Relaxed crystal structures

SmPtSn (P-62m), relaxed in r2SCAN:
{"group": "P-62m", "cell": {"a": 7.547, "c": 4.083}, "sites": [["Sm", "3f", 0.4083, 0, 0], ["Pt", "1a", 0, 0, 0], ["Pt", "2d", "1/3", "2/3", 0.5], ["Sn", "3g", 0.7449, 0, 0.5]]}

Ho3Cu4Sn4 (Immm), relaxed in r2SCAN:
{"group": "Immm", "cell": {"a": 4.425, "b": 6.903, "c": 14.577}, "sites": [["Ho", "2a", 0, 0, 0], ["Ho", "4j", 0.5, 0, 0.3684], ["Cu", "8l", 0, 0.3125, 0.3291], ["Sn", "4h", 0, 0.2029, 0.5], ["Sn", "4i", 0, 0, 0.2163]]}
